Relaxed crystal structures

NaBrF6 (R-3), relaxed in r2SCAN:
{"group": "R-3", "cell": {"a": 5.23, "c": 14.705}, "sites": [["Na", "3b", 0, 0, 0.5], ["Br", "3a", 0, 0, 0], ["F", "18f", 0.292, 0.2929, 0.0741]]}

NaB2F7 (P21), relaxed in r2SCAN:
{"group": "P2_1", "cell": {"a": 5.074, "b": 8.472, "c": 7.25, "beta": 110.91}, "sites": [["Na", "2a", 0.2025, 0.25, 0.2201], ["B", "2a", 0.792, 0.482, 0.4048], ["B", "2a", 0.5764, 0.069, 0.975], ["F", "2a", 0.3802, 0.0693, 0.0638], ["F", "2a", 0.755, 0.1952, 0.0245], ["F", "2a", 0.7108, 0.9276, 0.9875], ["F", "2a", 0.5925, 0.5955, 0.249], ["F", "2a", 0.0101, 0.4502, 0.3417], ["F", "2a", 0.6335, 0.3521, 0.4074], ["F", "2a", 0.8698, 0.5686, 0.5746]]}

NaB2F7 (C2/c), relaxed in r2SCAN:
{"group": "C2/c", "cell": {"a": 9.683, "b": 5.189, "c": 11.997, "beta": 103.62}, "sites": [["Na", "4c", 0.25, 0.25, 0], ["B", "8f", 0.9636, 0.285, 0.1304], ["F", "4e", 0, 0.1558, 0.25], ["F", "8f", 0.0914, 0.3422, 0.1066], ["F", "8f", 0.8848, 0.4984, 0.1406], ["F", "8f", 0.8887, 0.0995, 0.0608]]}

NaB2F7 (Pc), relaxed in r2SCAN:
{"group": "Pn", "cell": {"a": 8.018, "b": 6.574, "c": 5.267, "beta": 90.36}, "sites": [["Na", "2a", 0.988, 0.7985, 0], ["B", "2a", 0.404, 0.902, 0.0036], ["B", "2a", 0.5949, 0.54, 0.0172], ["F", "2a", 0.4402, 0.6766, 0.0661], ["F", "2a", 0.2445, 0.9284, 0.0863], ["F", "2a", 0.5175, 1.0124, 0.1407], ["F", "2a", 0.4212, 0.9225, 0.747], ["F", "2a", 0.7235, 0.6685, 0.9605], ["F", "2a", 0.5474, 0.4185, 0.8196], ["F", "2a", 0.6158, 0.4382, 0.241]]}

NaTaF6 (R-3), relaxed in r2SCAN:
{"group": "R-3", "cell": {"a": 5.547, "c": 14.715}, "sites": [["Na", "3b", 0, 0, 0.5], ["Ta", "3a", 0, 0, 0], ["F", "18f", 0.2485, 0.304, 0.0749]]}
